Relaxed structures: Im-3m Na(110) on Pm-3m Pd3Sn(100)

4 cells of Na(110) on 3 of Pd3Sn(100), with [001] along [010]; the film is strained by +1.2% and −4.5% in the plane and +2.5% along its normal. The learned potential PET-MAD placed the film on the substrate, for up to three pairs of terminations. DFT then relaxed up to 6 Å on each side of the interface, with the rest of the substrate held and the rest of the film rigid, and the same atoms of each slab alone.

The interface (Na16Pd27Sn9), relaxed in r2SCAN+rVV10:
52
Lattice="3.9931 0 0 0 11.9792 0 0 0 34.56" pbc="T T F"
Sn 3.992 0.001 6.72
Pd 1.997 1.998 6.688
Sn 3.992 3.994 6.72
Pd 1.997 5.991 6.688
Sn 3.992 7.987 6.72
Pd 1.997 9.984 6.688
Pd 1.997 0.002 8.65
Pd 3.992 1.998 8.649
Pd 1.997 3.995 8.65
Pd 3.992 5.991 8.649
Pd 1.997 7.988 8.65
Pd 3.992 9.984 8.649
Pd 1.994 1.996 10.639
Pd 1.994 5.99 10.639
Pd 1.994 9.983 10.639
Sn 3.992 -0.001 10.673
Sn 3.992 3.992 10.673
Sn 3.992 7.985 10.673
Pd 1.998 0.003 12.616
Pd 3.992 1.996 12.63
Pd 1.994 3.99 12.616
Pd 3.989 5.992 12.629
Pd 1.996 7.986 12.647
Pd 0.002 9.979 12.629
Pd 1.996 1.997 14.571
Pd 1.987 5.949 14.591
Sn 3.992 7.986 14.635
Pd 2.005 10.024 14.591
Sn 3.984 4.004 14.651
Sn 0.009 11.969 14.651
Pd 1.996 7.987 16.449
Pd 0 1.997 16.466
Pd 2.015 0.016 16.58
Pd 1.979 3.98 16.579
Pd 3.976 5.978 16.555
Pd 0.017 9.997 16.554
Na 0.079 0.328 18.734
Na 3.922 3.678 18.726
Na 1.918 6.318 18.732
Na 2.077 9.666 18.724
Na 1.181 2.209 21.842
Na 0.841 8.198 21.845
Na 3.044 5.202 21.997
Na 2.974 11.189 22.001
Na 3.009 2.306 25.012
Na 1.013 5.301 25.012
Na 3.009 8.296 25.012
Na 1.013 11.291 25.012
Na 1.016 2.313 27.977
Na 3.012 5.308 27.977
Na 1.016 8.303 27.977
Na 3.012 11.298 27.977

The strained slab of Im-3m Na(110) alone (Na16), relaxed in r2SCAN+rVV10:
16
Lattice="3.9931 0 0 0 11.9792 0 0 0 22.4" pbc="T T F"
Na 3.009 2.578 6.741
Na 3.007 8.565 6.742
Na 1.016 11.572 6.736
Na 0.998 5.57 6.753
Na 1.004 2.478 9.712
Na 2.985 5.46 9.722
Na 1.01 8.461 9.697
Na 3.002 11.464 9.718
Na 3.01 2.312 12.699
Na 1.013 5.307 12.699
Na 3.01 8.302 12.699
Na 1.013 11.297 12.699
Na 1.016 2.319 15.664
Na 3.013 5.314 15.664
Na 1.016 8.309 15.664
Na 3.013 11.304 15.664

The interface (Na16Pd27Sn9), relaxed in r2SCAN+rVV10:
52
Lattice="3.9931 0 0 0 11.9792 0 0 0 34.56" pbc="T T F"
Pd 1.996 0 6.566
Pd 0 1.994 6.565
Pd 1.996 3.993 6.566
Pd 0 5.987 6.565
Pd 1.996 7.986 6.566
Pd 0 9.98 6.565
Sn 3.992 0 8.411
Sn 3.992 3.993 8.411
Sn 3.992 7.986 8.411
Pd 1.997 1.996 8.486
Pd 1.997 5.99 8.486
Pd 1.997 9.983 8.486
Pd 1.995 0 10.445
Pd 0 1.997 10.445
Pd 1.995 3.993 10.445
Pd 0 5.99 10.445
Pd 1.995 7.986 10.445
Pd 0 9.983 10.445
Sn 3.986 0.013 12.392
Sn 3.986 3.98 12.392
Pd 1.999 5.961 12.446
Sn 0.007 7.986 12.368
Pd 2 10.011 12.446
Pd 1.985 1.996 12.47
Pd 0.009 5.98 14.418
Pd 2.017 7.986 14.357
Pd 0.009 9.992 14.417
Pd 1.977 0.011 14.46
Pd 3.964 1.996 14.47
Pd 1.977 3.982 14.461
Sn 0.067 7.986 16.299
Sn 3.947 4.014 16.355
Pd 2.032 6.058 16.439
Pd 2.032 9.913 16.438
Sn 3.947 11.957 16.355
Pd 1.914 1.996 16.565
Na 3.744 1.993 18.909
Na 2.473 7.981 18.909
Na 1.665 4.737 18.96
Na 1.663 11.226 18.959
Na 1.529 1.937 22.084
Na 3.472 4.941 22.108
Na 3.473 10.906 22.101
Na 1.329 7.922 22.179
Na 3.442 1.973 25.178
Na 1.446 4.968 25.178
Na 3.442 7.963 25.178
Na 1.446 10.958 25.178
Na 1.448 1.98 28.143
Na 3.445 4.975 28.143
Na 1.448 7.97 28.143
Na 3.445 10.965 28.143
